Relaxed surfaces of K2Hf3O8 (P21/m)

Miller indices refer to the conventional cell with roughly a = 12.0 Å, b = 4.1 Å, c = 9.4 Å, beta = 106.0°. A slab's termination, or an adsorbate's site, needn't be the most stable one. Unless it was free, the lattice is the bulk crystal's, which may come from another functional.

A (100) slab (6 Hf, 4 K and 16 O atoms), relaxed in r2SCAN:
26
Lattice="4.0642 0 0 0 9.6714 0 0 0 24.8505" pbc="T T F"
K 1.016 4.111 7.89
O 2.304 1.881 8.338
O 3.792 1.881 8.338
K 1.016 9.377 9.321
O 3.048 4.602 9.505
Hf 3.048 2.54 10.141
O 3.048 7.606 10.526
O 1.016 2.762 10.708
O 3.048 0.728 11.049
Hf 3.048 5.732 11.098
O 1.016 5.586 11.689
O 3.048 3.729 12.192
Hf 3.048 8.849 12.19
Hf 1.016 3.452 12.66
O 1.016 8.572 12.658
O 3.048 6.714 13.162
O 1.016 1.901 13.802
Hf 1.016 6.568 13.752
O 3.048 9.538 14.142
O 1.016 4.694 14.324
Hf 1.016 0.089 14.709
O 1.016 7.699 15.345
K 3.048 2.924 15.53
O 0.272 0.748 16.513
O 1.76 0.748 16.513
K 3.048 8.19 16.96
